Relaxed surfaces of NbTi2C3 (P-3m1)

Miller indices refer to the conventional cell with roughly a = 3.1 Å, c = 7.6 Å. A slab's termination, or an adsorbate's site, needn't be the most stable one. Unless it was free, the lattice is the bulk crystal's, which may come from another functional.

A (10-12) slab (15 C, 5 Nb and 10 Ti atoms), relaxed in r2SCAN:
30
Lattice="3.1024 0 0 0 9.2876 0 0 0 23.5901" pbc="T T F"
C 1.551 1.517 7.423
C 1.551 4.602 7.377
C 1.551 7.753 7.401
Ti 0 3.036 7.518
Nb 0 6.196 7.516
Ti 0 9.286 7.545
Ti 1.551 1.504 9.636
C 0 3.038 9.563
Nb 1.551 4.604 9.645
C 0 6.206 9.577
C 0 9.258 9.6
Ti 1.551 7.755 9.663
C 1.551 1.478 11.771
Nb 0 3.07 11.795
C 1.551 4.662 11.819
Ti 0 6.186 11.795
C 1.551 7.713 11.795
Ti 0 9.241 11.796
Nb 1.551 1.536 13.945
Ti 1.551 7.672 13.927
C 0 3.101 14.027
Ti 1.551 4.635 13.954
C 0 6.169 13.991
C 0 9.221 14.014
Ti 0 6.141 16.045
Ti 0 3.104 16.072
Nb 0 9.231 16.074
C 1.551 1.538 16.213
C 1.551 4.622 16.167
C 1.551 7.674 16.189
